Relaxed surfaces of Fe3Sn (P63/mmc)

Miller indices refer to the conventional cell with roughly a = 5.4 Å, c = 4.2 Å. A slab's termination, or an adsorbate's site, needn't be the most stable one. Unless it was free, the lattice is the bulk crystal's, which may come from another functional.

A (10-10) slab (18 Fe and 6 Sn atoms, net moment 39.4 μB), relaxed in PBEsol:
24
Lattice="4.2547 0 0 0 5.3516 0 0 0 26.6391" pbc="T T F"
Sn 1.064 2.676 7.039
Fe 1.064 0 7.439
Fe 3.191 1.187 7.976
Fe 3.191 4.165 7.976
Fe 1.064 1.252 9.417
Fe 1.064 4.1 9.417
Fe 3.191 0 10.114
Sn 3.191 2.676 10.209
Sn 1.064 0 11.777
Fe 1.064 2.676 11.917
Fe 3.191 1.457 12.609
Fe 3.191 3.894 12.609
Fe 1.064 1.457 14.03
Fe 1.064 3.894 14.03
Fe 3.191 2.676 14.722
Sn 3.191 0 14.862
Sn 1.064 2.676 16.43
Fe 1.064 0 16.525
Fe 3.191 1.252 17.222
Fe 3.191 4.1 17.222
Fe 1.064 1.187 18.663
Fe 1.064 4.165 18.663
Fe 3.191 0 19.2
Sn 3.191 2.676 19.6

A (10-11) slab (24 Fe and 8 Sn atoms, net moment 53.3 μB), relaxed in PBEsol:
32
Lattice="5.3516 0 0 2.6758 6.2914 0 0 0 26.2022" pbc="T T F"
Fe 3.839 6.107 7.39
Fe 6.865 6.107 7.39
Sn 2.676 1.94 7.942
Fe 5.352 1.632 8.437
Sn 5.352 4.299 8.476
Fe 2.676 4.49 8.694
Fe 1.329 0.134 9.732
Fe 4.023 0.134 9.732
Fe 1.265 2.699 10.255
Fe 4.087 2.699 10.255
Fe 5.352 4.641 11.323
Sn 2.676 4.748 11.311
Fe 5.352 1.162 11.637
Sn 2.676 1.051 11.836
Fe 4.151 3.089 12.794
Fe 6.553 3.089 12.794
Fe 4.151 5.543 13.408
Fe 6.553 5.543 13.408
Sn 5.352 1.29 14.366
Fe 2.676 1.179 14.566
Sn 2.676 3.884 14.891
Fe 5.352 3.991 14.879
Fe 4.087 5.933 15.947
Fe 6.616 5.933 15.947
Fe 1.347 2.206 16.47
Fe 4.004 2.206 16.47
Fe 2.676 4.142 17.509
Sn 5.352 4.333 17.727
Fe 2.676 0.708 17.765
Sn 5.352 0.4 18.26
Fe 1.513 2.524 18.812
Fe 3.839 2.524 18.812

A (0001) slab (18 Fe and 6 Sn atoms, net moment 40 μB), relaxed in PBEsol:
24
Lattice="5.3516 0 0 -2.6758 4.6346 0 0 0 24.9166" pbc="T T F"
Sn 0 3.09 6.858
Fe 1.228 0.709 7.256
Fe 4.124 0.709 7.256
Fe 2.676 3.217 7.256
Fe 0 1.44 9.245
Fe -1.429 3.915 9.245
Fe 1.429 3.915 9.245
Sn 2.676 1.545 9.32
Fe 1.213 0.7 11.407
Fe 4.139 0.7 11.407
Sn 0 3.09 11.39
Fe 2.676 3.234 11.407
Fe 0 1.401 13.509
Sn 2.676 1.545 13.526
Fe -1.463 3.934 13.509
Fe 1.463 3.934 13.509
Sn 0 3.09 15.597
Fe 1.247 0.72 15.672
Fe 4.104 0.72 15.672
Fe 2.676 3.195 15.672
Fe 0 1.417 17.661
Fe -1.448 3.926 17.661
Fe 1.448 3.926 17.661
Sn 2.676 1.545 18.059

A (10-12) slab (36 Fe and 12 Sn atoms, net moment 80.7 μB), relaxed in PBEsol:
48
Lattice="5.3516 0 0 0 10.1991 0 0 0 26.4678" pbc="T T F"
Fe 1.189 0.002 7.405
Fe 4.162 0.002 7.405
Sn 2.676 8.055 7.811
Fe 0 8.308 8.216
Sn 2.676 1.917 8.549
Fe 0 1.483 8.944
Fe 1.451 6.209 9.223
Fe 3.901 6.209 9.223
Sn 0 4.102 9.729
Fe 1.345 9.86 9.714
Fe 4.007 9.86 9.714
Fe 2.676 4.228 9.995
Fe 2.676 7.711 10.733
Sn 0 7.83 10.776
Fe 1.274 2.023 10.957
Fe 4.078 2.023 10.957
Fe 1.436 5.732 11.6
Fe 3.916 5.732 11.6
Fe 0 0.147 11.808
Sn 2.676 10.137 12.003
Fe 0 3.53 12.557
Sn 2.676 3.627 12.604
Fe 1.484 7.924 12.985
Fe 3.868 7.924 12.985
Fe 1.192 1.613 13.483
Fe 4.16 1.613 13.483
Sn 0 5.91 13.863
Fe 2.676 6.007 13.911
Sn 0 9.599 14.465
Fe 2.676 9.39 14.66
Fe 1.24 3.805 14.868
Fe 4.112 3.805 14.868
Fe 1.402 7.514 15.511
Fe 3.95 7.514 15.511
Sn 2.676 1.707 15.691
Fe 0 1.826 15.735
Fe 0 5.309 16.472
Sn 2.676 5.434 16.739
Fe 1.331 9.876 16.754
Fe 4.021 9.876 16.754
Fe 1.225 3.328 17.245
Fe 4.127 3.328 17.245
Fe 2.676 8.053 17.524
Sn 0 7.619 17.919
Fe 2.676 1.229 18.252
Sn 0 1.482 18.657
Fe 1.487 9.534 19.063
Fe 3.865 9.534 19.063

A (20-21) slab (36 Fe and 12 Sn atoms, net moment 79.7 μB), relaxed in PBEsol:
48
Lattice="5.3516 0 0 2.6758 9.6896 0 0 0 26.7095" pbc="T T F"
Sn 2.676 1.856 7.389
Fe 3.846 9.297 7.381
Fe 6.857 9.297 7.381
Fe 5.352 1.682 7.857
Sn 5.352 7.858 8.951
Fe 2.676 8.107 9.101
Fe 1.224 3.207 9.239
Fe 4.128 3.207 9.239
Sn 2.676 5.447 9.225
Fe 1.328 0.574 9.509
Fe 4.024 0.574 9.509
Fe 5.352 5.277 9.684
Fe 5.352 2.148 11.011
Sn 2.676 2.108 11.197
Fe 4.115 6.885 11.158
Fe 6.588 6.885 11.158
Fe 1.257 4.361 11.458
Fe 4.095 4.361 11.458
Sn 2.676 9.159 11.521
Fe 5.352 9.081 11.564
Fe 5.352 5.872 13.007
Sn 2.676 5.824 13.19
Fe 1.474 0.917 13.26
Fe 3.878 0.917 13.26
Fe 4.15 8.076 13.45
Fe 6.554 8.076 13.45
Sn 5.352 3.169 13.52
Fe 2.676 3.12 13.702
Fe 5.352 9.601 15.146
Sn 2.676 9.523 15.189
Fe 1.419 4.631 15.251
Fe 3.932 4.631 15.251
Sn 5.352 6.884 15.512
Fe 1.439 2.107 15.551
Fe 3.912 2.107 15.551
Fe 2.676 6.844 15.698
Fe 2.676 3.715 17.026
Fe 4.003 8.419 17.2
Fe 6.7 8.419 17.2
Sn 5.352 3.545 17.484
Fe 3.9 5.786 17.471
Fe 6.803 5.786 17.471
Fe 5.352 0.885 17.608
Sn 2.676 1.135 17.758
Fe 2.676 7.311 18.853
Sn 5.352 7.137 19.32
Fe 3.846 9.385 19.328
Fe 6.857 9.385 19.328

A (10-13) slab (48 Fe and 16 Sn atoms, net moment 107.8 μB), relaxed in PBEsol:
64
Lattice="5.3516 0 0 2.6758 14.5404 0 0 0 26.2193" pbc="T T F"
Fe 1.191 0.064 7.375
Fe 4.16 0.064 7.375
Sn 5.352 12.415 7.536
Fe 2.676 12.626 7.952
Sn 2.676 1.847 8.736
Fe 4.097 10.419 8.704
Fe 6.606 10.419 8.704
Sn 2.676 8.206 8.884
Fe 5.352 1.379 9.066
Fe 5.352 8.395 9.285
Fe 4.017 14.003 9.621
Fe 6.686 14.003 9.621
Fe 1.452 6.114 9.957
Fe 3.9 6.114 9.957
Sn 5.352 3.917 10.147
Fe 2.676 4.017 10.443
Fe 5.352 11.724 10.371
Sn 2.676 11.857 10.445
Fe 4.111 9.663 11.008
Fe 6.592 9.663 11.008
Fe 1.269 1.667 11.123
Fe 4.083 1.667 11.123
Fe 2.676 7.337 11.7
Sn 5.352 7.444 11.757
Fe 2.676 14.241 11.751
Sn 5.352 13.985 11.922
Fe 1.431 5.268 12.217
Fe 3.921 5.268 12.217
Fe 4.162 11.656 12.641
Fe 6.542 11.656 12.641
Fe 5.352 2.965 12.886
Sn 2.676 3.053 12.942
Sn 2.676 9.546 13.277
Fe 5.352 9.634 13.333
Fe 1.19 0.943 13.578
Fe 4.162 0.943 13.578
Fe 1.431 7.331 14.002
Fe 3.921 7.331 14.002
Sn 2.676 13.154 14.298
Sn 5.352 5.155 14.462
Fe 2.676 5.262 14.52
Fe 5.352 12.898 14.468
Fe 4.083 10.931 15.096
Fe 6.621 10.931 15.096
Fe 1.24 2.936 15.211
Fe 4.111 2.936 15.211
Sn 2.676 0.742 15.775
Fe 5.352 0.874 15.848
Fe 2.676 8.581 15.777
Sn 5.352 8.681 16.073
Fe 1.452 6.484 16.262
Fe 3.9 6.484 16.262
Fe 4.01 13.136 16.598
Fe 6.693 13.136 16.598
Fe 5.352 4.203 16.934
Fe 5.352 11.22 17.154
Sn 2.676 4.393 17.336
Fe 1.254 2.18 17.515
Fe 4.097 2.18 17.515
Sn 2.676 10.751 17.483
Fe 5.352 14.513 18.267
Sn 5.352 0.183 18.683
Fe 4.16 12.534 18.844
Fe 6.543 12.534 18.844

A (21-32) slab (48 Fe and 16 Sn atoms, net moment 110.2 μB), relaxed in PBEsol:
64
Lattice="6.8368 0 0 1.5413 11.4143 0 0 0 24.6873" pbc="T T F"
Sn 0.688 4.548 7.245
Fe 6.489 8.744 7.215
Fe 3.194 3.456 7.607
Sn 1.99 1.053 7.718
Fe 4.697 10.14 7.695
Fe 6.015 6.572 7.953
Fe 4.028 7.959 8.131
Fe 6.449 2.266 8.201
Sn 6.986 11.219 8.445
Fe 5.154 4.31 8.568
Fe 2.582 10.106 8.728
Fe 2.82 5.419 8.826
Sn 1.458 7.696 8.892
Fe 4.154 2.006 9.18
Fe 1.671 3.171 9.408
Fe 5.903 8.858 9.458
Fe 7.319 5.383 9.917
Fe 4.566 11.051 9.875
Fe 0.601 0.699 10.092
Sn 4.827 6.472 10.212
Fe 3.514 8.809 10.428
Fe 3.655 4.069 10.572
Sn 6.139 3.041 10.651
Fe 8.009 9.875 10.727
Fe 2.354 6.267 11.173
Fe 5.185 0.564 11.258
Sn 2.713 1.74 11.462
Fe 6.992 7.387 11.479
Fe 1.464 4.12 11.777
Sn 5.581 9.67 11.935
Fe 3.069 10.798 11.909
Fe 6.064 5.24 12.174
Fe 0.219 1.439 12.513
Fe 4.756 7.295 12.779
Sn 2.244 8.424 12.753
Fe 4.819 2.559 12.911
Sn 3.571 4.939 13.225
Fe 7.669 10.706 13.209
Fe 1.099 6.115 13.429
Fe 3.929 0.412 13.514
Sn 6.981 3.638 14.037
Fe 6.653 8.219 13.96
Fe 2.629 2.61 14.115
Fe 4.311 9.284 14.26
Sn 1.457 0.206 14.475
Fe 5.682 5.98 14.596
Fe 5.801 1.296 14.77
Fe 3.259 7.042 14.813
Fe 1.922 9.235 15.229
Fe 4.612 3.508 15.28
Fe 2.13 4.673 15.507
Sn 6.367 10.397 15.795
Fe 3.464 1.26 15.861
Fe 5.243 7.987 15.96
Fe 1.129 2.369 16.119
Sn 7.676 6.874 16.242
Fe 6.672 4.413 16.487
Fe 3.796 10.134 16.556
Fe 0.269 0.107 16.735
Sn 4.294 5.626 16.969
Fe 3.128 7.953 16.992
Fe 3.09 3.223 17.08
Sn 5.595 2.131 17.443
Fe 1.336 9.35 17.472
